Relaxed structures: amorphous Ba2Nb2O7 on 4H-SiC

The learned potential PET-MAD made the insulator by melting and quenching. DFT then relaxed each cell, the stacks only partly.

A periodic stack with two interfaces, and hydrogen caps where the channel is cut (Ba16C120H24Nb16O68Si120), relaxed in r2SCAN:
364
Lattice="9.2284 5.328 0 -9.2284 5.328 0 0 0 49.2017" pbc="T T T"
Si 6.137 5.336 0.016
Si 1.545 7.972 -0.002
Si 4.659 2.697 0.05
Si 0.001 5.245 0.117
Si -1.502 7.988 0.091
C -7.681 4.453 0.511
C -3.082 1.785 0.613
C 0.014 1.783 0.562
C -1.567 4.416 0.608
C 7.69 4.439 0.639
C -4.6 4.468 0.56
C 4.6 4.462 0.622
C -6.119 7.112 0.599
C 0.021 7.065 0.645
C 3.07 7.118 0.633
C 1.534 4.396 0.666
C -3.052 7.135 0.673
Si -3.078 1.78 2.5
Si 0.003 1.779 2.485
Si -7.682 4.443 2.47
Si -4.614 4.447 2.472
Si -1.55 4.428 2.513
Si 1.539 4.426 2.53
Si 4.611 4.446 2.512
Si 7.688 4.441 2.52
Si -6.146 7.103 2.498
Si -3.075 7.109 2.538
Si 0.008 7.095 2.536
Si 3.075 7.109 2.507
C -1.538 0.888 3.142
C 1.538 0.888 3.142
C -6.152 3.552 3.142
C -3.076 3.552 3.142
C 0 3.552 3.142
C 3.076 3.552 3.142
C 6.152 3.552 3.142
C -4.614 6.216 3.142
C -1.538 6.216 3.142
C 1.538 6.216 3.142
C 4.614 6.216 3.142
C 0 8.88 3.142
Si -1.538 0.888 5.036
Si 1.538 0.888 5.036
Si -6.152 3.552 5.036
Si -3.076 3.552 5.036
Si 0 3.552 5.036
Si 3.076 3.552 5.036
Si 6.152 3.552 5.036
Si -4.614 6.216 5.036
Si -1.538 6.216 5.036
Si 1.538 6.216 5.036
Si 4.614 6.216 5.036
Si 0 8.88 5.036
C -3.076 1.776 5.666
C 0 1.776 5.666
C 3.076 1.776 5.666
C -7.69 4.44 5.666
C -4.614 4.44 5.666
C -1.538 4.44 5.666
C 1.538 4.44 5.666
C 4.614 4.44 5.666
C 7.69 4.44 5.666
C -3.076 7.104 5.666
C 0 7.104 5.666
C 3.076 7.104 5.666
Si -3.076 1.776 7.554
Si 0 1.776 7.554
Si 3.076 1.776 7.554
Si -7.69 4.44 7.554
Si -4.614 4.44 7.554
Si -1.538 4.44 7.554
Si 1.538 4.44 7.554
Si 4.614 4.44 7.554
Si 7.69 4.44 7.554
Si -3.076 7.104 7.554
Si 0 7.104 7.554
Si 3.076 7.104 7.554
C 0 0 8.178
C -4.614 2.664 8.178
C -1.538 2.664 8.178
C 1.538 2.664 8.178
C 4.614 2.664 8.178
C -6.152 5.328 8.178
C -3.076 5.328 8.178
C 0 5.328 8.178
C 3.076 5.328 8.178
C 6.152 5.328 8.178
C -1.538 7.992 8.178
C 1.538 7.992 8.178
Si 0 0 10.071
Si -4.614 2.664 10.071
Si -1.538 2.664 10.071
Si 1.538 2.664 10.071
Si 4.614 2.664 10.071
Si -6.152 5.328 10.071
Si -3.076 5.328 10.071
Si 0 5.328 10.071
Si 3.076 5.328 10.071
Si 6.152 5.328 10.071
Si -1.538 7.992 10.071
Si 1.538 7.992 10.071
C -3.076 1.776 10.702
C 0 1.776 10.702
C 3.076 1.776 10.702
C -7.69 4.44 10.702
C -4.614 4.44 10.702
C -1.538 4.44 10.702
C 1.538 4.44 10.702
C 4.614 4.44 10.702
C 7.69 4.44 10.702
C -3.076 7.104 10.702
C 0 7.104 10.702
C 3.076 7.104 10.702
H -3.076 1.776 11.772
H 0 1.776 11.772
H 3.076 1.776 11.772
H -7.69 4.44 11.772
H -4.614 4.44 11.772
H -1.538 4.44 11.772
H 1.538 4.44 11.772
H 4.614 4.44 11.772
H 7.69 4.44 11.772
H -3.076 7.104 11.772
H 0 7.104 11.772
H 3.076 7.104 11.772
H -3.076 1.776 15.632
H 0 1.776 15.632
H 3.076 1.776 15.632
H -7.69 4.44 15.632
H -4.614 4.44 15.632
H -1.538 4.44 15.632
H 1.538 4.44 15.632
H 4.614 4.44 15.632
H 7.69 4.44 15.632
H -3.076 7.104 15.632
H 0 7.104 15.632
H 3.076 7.104 15.632
C -3.076 1.776 16.702
C 0 1.776 16.702
C 3.076 1.776 16.702
C -7.69 4.44 16.702
C -4.614 4.44 16.702
C -1.538 4.44 16.702
C 1.538 4.44 16.702
C 4.614 4.44 16.702
C 7.69 4.44 16.702
C -3.076 7.104 16.702
C 0 7.104 16.702
C 3.076 7.104 16.702
Si 0 0 17.333
Si -4.614 2.664 17.333
Si -1.538 2.664 17.333
Si 1.538 2.664 17.333
Si 4.614 2.664 17.333
Si -6.152 5.328 17.333
Si -3.076 5.328 17.333
Si 0 5.328 17.333
Si 3.076 5.328 17.333
Si 6.152 5.328 17.333
Si -1.538 7.992 17.333
Si 1.538 7.992 17.333
C 0 0 19.227
C -4.614 2.664 19.227
C -1.538 2.664 19.227
C 1.538 2.664 19.227
C 4.614 2.664 19.227
C -6.152 5.328 19.227
C -3.076 5.328 19.227
C 0 5.328 19.227
C 3.076 5.328 19.227
C 6.152 5.328 19.227
C -1.538 7.992 19.227
C 1.538 7.992 19.227
Si -3.076 1.776 19.85
Si 0 1.776 19.85
Si 3.076 1.776 19.85
Si -7.69 4.44 19.85
Si -4.614 4.44 19.85
Si -1.538 4.44 19.85
Si 1.538 4.44 19.85
Si 4.614 4.44 19.85
Si 7.69 4.44 19.85
Si -3.076 7.104 19.85
Si 0 7.104 19.85
Si 3.076 7.104 19.85
C -3.076 1.776 21.738
C 0 1.776 21.738
C 3.076 1.776 21.738
C -7.69 4.44 21.738
C -4.614 4.44 21.738
C -1.538 4.44 21.738
C 1.538 4.44 21.738
C 4.614 4.44 21.738
C 7.69 4.44 21.738
C -3.076 7.104 21.738
C 0 7.104 21.738
C 3.076 7.104 21.738
Si -1.538 0.888 22.369
Si 1.538 0.888 22.369
Si -6.152 3.552 22.369
Si -3.076 3.552 22.369
Si 0 3.552 22.369
Si 3.076 3.552 22.369
Si 6.152 3.552 22.369
Si -4.614 6.216 22.369
Si -1.538 6.216 22.369
Si 1.538 6.216 22.369
Si 4.614 6.216 22.369
Si 0 8.88 22.369
C -1.538 0.888 24.262
C 1.538 0.888 24.262
C -6.152 3.552 24.262
C -3.076 3.552 24.262
C 0 3.552 24.262
C 3.076 3.552 24.262
C 6.152 3.552 24.262
C -4.614 6.216 24.262
C -1.538 6.216 24.262
C 1.538 6.216 24.262
C 4.614 6.216 24.262
C 0 8.88 24.262
Si -3.076 1.775 24.87
Si 0.004 1.78 24.921
Si 3.071 1.776 24.921
Si -4.612 4.439 24.876
Si -1.534 4.438 24.903
Si 1.542 4.431 24.918
Si 4.609 4.432 24.894
Si -3.075 7.101 24.885
Si 0.002 7.112 24.894
Si 3.074 7.103 24.877
Si -1.539 9.766 24.884
Si 1.537 9.767 24.897
C 6.145 7.099 26.748
C 0.002 1.78 26.823
C -7.688 4.438 26.794
C -4.604 4.436 26.766
C -1.528 4.436 26.811
C 1.554 4.426 26.816
C 4.606 4.42 26.803
C 7.678 4.433 26.761
C -6.156 7.095 26.842
C -3.067 7.093 26.773
C 0.007 7.133 26.783
C 3.078 7.105 26.761
Si 6.148 5.318 27.34
Si -1.549 2.646 27.396
Si -6.151 5.307 27.387
Si -3.065 5.324 27.373
Si 3.077 5.337 27.391
Si 9.209 5.317 27.438
Si 0.031 5.357 27.433
Si -4.599 7.963 27.434
Si -1.537 8 27.391
Si 1.548 7.997 27.401
Si 4.615 7.987 27.353
Si 1.531 2.656 27.562
O -4.612 2.681 29.033
O 6.115 5.421 28.994
O 0.095 5.491 29.002
O -1.666 7.991 29.048
O -0.087 10.548 29.017
O -1.738 2.571 29.053
O -6.016 5.153 29.054
O -3.181 5.348 29.068
O 3.153 5.515 29.065
O -4.472 7.911 29.077
O 1.739 7.934 29.072
O 1.56 2.641 29.192
Nb 6.343 6.806 30.238
Nb -4.616 4.599 30.263
Nb 2.87 7.011 30.291
Nb -2.898 7.421 30.362
Ba -0.629 4.291 30.82
Ba 3.212 3.57 30.921
Ba -8.231 5.528 30.995
O -3.27 3.43 31.203
O 4.667 6.461 31.249
O -5.875 3.427 31.328
O -4.581 6.15 31.253
O 1.861 6.144 31.517
O 7.484 6.165 31.458
O -1.882 6.434 31.521
O 5.843 3.379 31.571
O 0.433 2.515 32.68
Nb -4.386 2.813 32.98
Ba 6.24 5.008 33.605
O 0.897 9.415 33.618
O -2.571 2.424 33.691
O -4.744 4.35 33.774
Ba -3.208 6.384 33.788
O -0.935 4.701 33.87
O 3.872 6.881 33.871
Ba 1.154 6.782 34.028
Nb -0.66 2.905 34.053
O 3.834 3.205 34.198
O -0.649 0.988 34.99
O -1.631 8.341 34.982
Nb -8.477 5.058 35.14
O 0.858 3.392 35.411
O -6.892 6.129 35.386
Nb 2.632 2.687 35.47
O 0.617 9.264 36.563
Nb -1.257 7.762 36.724
O -2.717 6.413 36.82
O 0.242 6.623 36.833
O 3.169 3.193 37.107
O -4.432 3.989 38.068
Ba 0.656 4.495 38.126
O -1.814 8.814 38.084
Nb -3.286 5.359 38.412
Ba 2.539 8.442 38.974
Ba 4.948 3.649 39.124
O -1.708 4.756 39.104
O 2.699 5.233 39.489
O -4.138 6.496 39.579
O 1.734 7.155 41.081
O -5.987 4.222 41.258
Nb 2.607 5.322 41.401
O 4.001 4.015 41.561
O 1.125 4.522 42.156
Ba -4.906 6.761 42.437
O -2.753 7.889 42.362
O 3.621 6.51 42.637
Ba -0.578 6.836 42.577
Nb 2.696 8.358 42.559
Ba 6.099 4.848 43.094
O 0.982 8.749 43.162
O -5.671 3.57 44.129
Ba 0.719 3.361 44.634
O -6.894 6.636 44.829
O -0.484 0.936 45.014
O 1.105 6.156 45.129
O 6.224 6.914 45.152
O 3.233 3.67 45.311
O -4.224 6.787 45.273
O 6.685 3.92 45.437
O -1.403 6.626 45.402
Ba 1.327 9.805 45.565
Ba 3.786 6.227 45.706
Ba -3.704 4.095 45.829
Nb 3.229 2.089 46.24
Nb -2.848 7.649 46.252
Nb 7.471 6.267 46.366
Nb 0.172 6.598 46.601
O -6.051 5.565 47.42
O -1.581 2.545 47.467
O 1.776 2.604 47.488
O 8.986 5.356 47.527
O 1.349 7.853 47.512
O 4.508 8.004 47.539
O -0.048 5.094 47.624
O 2.786 5.336 47.638
O 6.174 5.366 47.583
O -2.947 5.687 47.566
O -1.36 7.887 47.625
O -4.397 8.04 47.574
Si 1.582 2.656 49.146
Si 9.195 5.329 49.146
Si -6.11 5.366 49.066
Si 4.593 8.001 49.14
Si -1.552 2.644 49.162
Si 3.029 5.338 49.196
Si -3.059 5.398 49.158

A periodic stack with two interfaces, and hydrogen caps where the channel is cut (Ba16C120H24Nb16O68Si120), relaxed in r2SCAN:
364
Lattice="9.2284 5.328 0 -9.2284 5.328 0 0 0 48.9156" pbc="T T T"
Si 1.509 2.72 0.048
Si 4.61 2.671 0.029
Si -6.135 5.319 0.029
Si -3.084 5.27 0.03
Si 3.065 5.335 0.007
Si 4.602 7.995 0.024
Si -1.535 2.632 0.052
C 7.707 4.491 0.525
C 3.058 1.784 0.607
C -7.667 4.446 0.638
C -1.541 4.416 0.626
C 4.6 4.435 0.649
C 1.519 4.477 0.618
C -3.071 7.087 0.565
C -0.014 7.121 0.623
C 3.064 7.112 0.595
C 6.138 7.084 0.604
C 0.005 1.803 0.659
C -4.626 4.436 0.653
Si -0.001 1.781 2.536
Si 3.072 1.777 2.517
Si -7.686 4.437 2.516
Si -4.62 4.438 2.533
Si -1.536 4.436 2.514
Si 1.534 4.449 2.51
Si 4.613 4.44 2.521
Si 7.696 4.452 2.471
Si -3.07 7.098 2.492
Si -0.002 7.107 2.494
Si 3.072 7.104 2.499
Si 6.149 7.094 2.509
C -1.538 0.888 3.142
C 1.538 0.888 3.142
C -6.152 3.552 3.142
C -3.076 3.552 3.142
C 0 3.552 3.142
C 3.076 3.552 3.142
C 6.152 3.552 3.142
C -4.614 6.216 3.142
C -1.538 6.216 3.142
C 1.538 6.216 3.142
C 4.614 6.216 3.142
C 0 8.88 3.142
Si -1.538 0.888 5.036
Si 1.538 0.888 5.036
Si -6.152 3.552 5.036
Si -3.076 3.552 5.036
Si 0 3.552 5.036
Si 3.076 3.552 5.036
Si 6.152 3.552 5.036
Si -4.614 6.216 5.036
Si -1.538 6.216 5.036
Si 1.538 6.216 5.036
Si 4.614 6.216 5.036
Si 0 8.88 5.036
C -3.076 1.776 5.666
C 0 1.776 5.666
C 3.076 1.776 5.666
C -7.69 4.44 5.666
C -4.614 4.44 5.666
C -1.538 4.44 5.666
C 1.538 4.44 5.666
C 4.614 4.44 5.666
C 7.69 4.44 5.666
C -3.076 7.104 5.666
C 0 7.104 5.666
C 3.076 7.104 5.666
Si -3.076 1.776 7.554
Si 0 1.776 7.554
Si 3.076 1.776 7.554
Si -7.69 4.44 7.554
Si -4.614 4.44 7.554
Si -1.538 4.44 7.554
Si 1.538 4.44 7.554
Si 4.614 4.44 7.554
Si 7.69 4.44 7.554
Si -3.076 7.104 7.554
Si 0 7.104 7.554
Si 3.076 7.104 7.554
C 0 0 8.178
C -4.614 2.664 8.178
C -1.538 2.664 8.178
C 1.538 2.664 8.178
C 4.614 2.664 8.178
C -6.152 5.328 8.178
C -3.076 5.328 8.178
C 0 5.328 8.178
C 3.076 5.328 8.178
C 6.152 5.328 8.178
C -1.538 7.992 8.178
C 1.538 7.992 8.178
Si 0 0 10.071
Si -4.614 2.664 10.071
Si -1.538 2.664 10.071
Si 1.538 2.664 10.071
Si 4.614 2.664 10.071
Si -6.152 5.328 10.071
Si -3.076 5.328 10.071
Si 0 5.328 10.071
Si 3.076 5.328 10.071
Si 6.152 5.328 10.071
Si -1.538 7.992 10.071
Si 1.538 7.992 10.071
C -3.076 1.776 10.702
C 0 1.776 10.702
C 3.076 1.776 10.702
C -7.69 4.44 10.702
C -4.614 4.44 10.702
C -1.538 4.44 10.702
C 1.538 4.44 10.702
C 4.614 4.44 10.702
C 7.69 4.44 10.702
C -3.076 7.104 10.702
C 0 7.104 10.702
C 3.076 7.104 10.702
H -3.076 1.776 11.772
H 0 1.776 11.772
H 3.076 1.776 11.772
H -7.69 4.44 11.772
H -4.614 4.44 11.772
H -1.538 4.44 11.772
H 1.538 4.44 11.772
H 4.614 4.44 11.772
H 7.69 4.44 11.772
H -3.076 7.104 11.772
H 0 7.104 11.772
H 3.076 7.104 11.772
H -3.076 1.776 15.632
H 0 1.776 15.632
H 3.076 1.776 15.632
H -7.69 4.44 15.632
H -4.614 4.44 15.632
H -1.538 4.44 15.632
H 1.538 4.44 15.632
H 4.614 4.44 15.632
H 7.69 4.44 15.632
H -3.076 7.104 15.632
H 0 7.104 15.632
H 3.076 7.104 15.632
C -3.076 1.776 16.702
C 0 1.776 16.702
C 3.076 1.776 16.702
C -7.69 4.44 16.702
C -4.614 4.44 16.702
C -1.538 4.44 16.702
C 1.538 4.44 16.702
C 4.614 4.44 16.702
C 7.69 4.44 16.702
C -3.076 7.104 16.702
C 0 7.104 16.702
C 3.076 7.104 16.702
Si 0 0 17.333
Si -4.614 2.664 17.333
Si -1.538 2.664 17.333
Si 1.538 2.664 17.333
Si 4.614 2.664 17.333
Si -6.152 5.328 17.333
Si -3.076 5.328 17.333
Si 0 5.328 17.333
Si 3.076 5.328 17.333
Si 6.152 5.328 17.333
Si -1.538 7.992 17.333
Si 1.538 7.992 17.333
C 0 0 19.227
C -4.614 2.664 19.227
C -1.538 2.664 19.227
C 1.538 2.664 19.227
C 4.614 2.664 19.227
C -6.152 5.328 19.227
C -3.076 5.328 19.227
C 0 5.328 19.227
C 3.076 5.328 19.227
C 6.152 5.328 19.227
C -1.538 7.992 19.227
C 1.538 7.992 19.227
Si -3.076 1.776 19.85
Si 0 1.776 19.85
Si 3.076 1.776 19.85
Si -7.69 4.44 19.85
Si -4.614 4.44 19.85
Si -1.538 4.44 19.85
Si 1.538 4.44 19.85
Si 4.614 4.44 19.85
Si 7.69 4.44 19.85
Si -3.076 7.104 19.85
Si 0 7.104 19.85
Si 3.076 7.104 19.85
C -3.076 1.776 21.738
C 0 1.776 21.738
C 3.076 1.776 21.738
C -7.69 4.44 21.738
C -4.614 4.44 21.738
C -1.538 4.44 21.738
C 1.538 4.44 21.738
C 4.614 4.44 21.738
C 7.69 4.44 21.738
C -3.076 7.104 21.738
C 0 7.104 21.738
C 3.076 7.104 21.738
Si -1.538 0.888 22.369
Si 1.538 0.888 22.369
Si -6.152 3.552 22.369
Si -3.076 3.552 22.369
Si 0 3.552 22.369
Si 3.076 3.552 22.369
Si 6.152 3.552 22.369
Si -4.614 6.216 22.369
Si -1.538 6.216 22.369
Si 1.538 6.216 22.369
Si 4.614 6.216 22.369
Si 0 8.88 22.369
C -1.538 0.888 24.262
C 1.538 0.888 24.262
C -6.152 3.552 24.262
C -3.076 3.552 24.262
C 0 3.552 24.262
C 3.076 3.552 24.262
C 6.152 3.552 24.262
C -4.614 6.216 24.262
C -1.538 6.216 24.262
C 1.538 6.216 24.262
C 4.614 6.216 24.262
C 0 8.88 24.262
Si -3.077 1.781 24.889
Si -0.001 1.774 24.869
Si -4.614 4.438 24.902
Si -1.536 4.441 24.897
Si 1.544 4.438 24.882
Si 4.617 4.433 24.915
Si -6.153 7.102 24.875
Si -3.074 7.108 24.918
Si -0.004 7.104 24.919
Si 3.08 7.097 24.888
Si -1.541 9.763 24.899
Si 1.537 9.759 24.892
C -0.001 1.764 26.749
C -3.078 1.793 26.773
C -4.619 4.431 26.802
C -1.525 4.438 26.788
C 1.555 4.427 26.767
C 4.622 4.417 26.827
C -6.17 7.088 26.751
C -3.078 7.108 26.812
C -0.002 7.096 26.843
C 3.09 7.078 26.779
C 1.537 9.739 26.803
C -1.538 9.761 26.774
Si 1.53 2.651 27.346
Si -0.013 10.638 27.344
Si -1.533 2.662 27.358
Si -6.159 5.323 27.384
Si -3.068 5.334 27.448
Si 0.019 5.304 27.405
Si 3.09 5.303 27.416
Si 6.173 5.348 27.442
Si -4.639 7.946 27.421
Si 1.563 7.953 27.41
Si 4.616 7.979 27.397
Si -1.554 8.008 27.516
O 0.012 0.092 29.017
O -1.415 2.593 29.025
O 1.473 2.646 29.029
O 0.219 5.17 29.045
O -3.051 5.303 29.037
O -6.21 5.434 29.032
O 6.212 5.492 29.019
O 3.007 5.327 29.095
O -4.853 7.805 29.064
O 1.746 7.888 29.074
O 4.505 7.92 29.083
O -1.542 8.119 29.123
Nb -0.207 1.594 30.186
Nb 1.473 4.473 30.344
Nb 3.161 7.3 30.348
Nb -6.044 6.798 30.364
Ba 5.56 4.072 30.738
Ba -2.982 3.911 30.822
Ba 0.028 8.673 30.89
O 2.866 3.359 31.116
O 1.442 1.037 31.206
O 0.066 3.45 31.218
O 1.765 6.097 31.252
O 2.941 8.679 31.442
O -1.223 0.951 31.541
O -4.934 6.107 31.603
O 4.65 6.579 31.718
O -2.084 8.099 32.598
Ba 0.149 2.048 33.489
Nb 4.906 6.58 33.597
O 5.265 4.636 33.843
O -2.921 2.525 33.879
Ba -5.466 4.789 33.934
O 3.44 7.421 34.084
Nb -2.916 8.376 34.16
O -3.999 7.009 34.514
O -8.039 5.074 34.87
O -1.351 0.8 35.411
O -1.43 8.527 35.439
O -0.669 3.374 35.771
Nb -2.4 2.737 35.931
O 5.185 6.561 35.943
Nb -0.321 10.039 35.871
O -3.478 4.189 36.141
Ba 1.387 3.609 37.607
O 3.041 5.714 37.597
Nb 4.663 6.43 37.717
O -0.066 9.989 37.691
O -2.496 2.203 37.793
O 3.709 2.698 38.252
Ba -3.197 4.725 38.713
O 5.578 5.047 38.734
O 4.151 7.967 38.854
Ba -0.322 7.555 39.093
O 0.019 5.023 39.175
O -2.939 7.28 39.186
Nb 4.989 3.251 39.362
Ba -1.211 0.75 39.635
O 0.708 2.508 40.047
O 1.493 8.635 40.484
Nb 3.302 8.566 40.511
O -1.861 3.198 40.839
Nb -0.161 4.008 40.8
O -5.182 4.891 40.766
O 4.169 3.465 41.004
O -1.985 9.09 41.235
O -1.121 5.997 41.41
O 3.968 7.615 41.929
Nb -1.868 7.502 42.283
Ba 2.551 2.004 42.423
O 0.79 3.956 42.399
Ba -3.301 4.17 42.744
Ba 4.95 5.311 42.739
O -3.482 6.842 42.894
O -0.922 7.81 43.81
O 3.349 5.207 44.69
O -7.897 5.902 44.703
O -3.736 2.47 44.769
O 5.734 4.042 44.814
O -1.969 4.39 44.964
O 3.11 2.539 45.218
Ba 0.735 4.475 45.283
Ba 2.896 7.673 45.482
Ba -2.814 6.819 45.62
Ba -1.009 9.917 45.617
Nb 4.346 4.265 46.041
Nb 2.062 1.234 46.246
Nb -2.895 3.324 46.218
O 5.835 5.212 47.189
O -6.045 5.392 47.234
O -1.533 8.116 47.237
O 0.468 0.326 47.311
O -1.572 2.481 47.26
O -4.517 2.736 47.29
O 4.567 2.729 47.293
O 1.454 2.753 47.288
O -3.155 4.977 47.302
O 3.106 5.277 47.266
O -0.145 5.371 47.265
O 1.469 8.111 47.263
Si 6.093 5.308 48.837
Si -1.512 8.017 48.841
Si 0.092 0.06 48.909
Si -0.035 5.366 48.855
Si 1.504 8.008 48.858
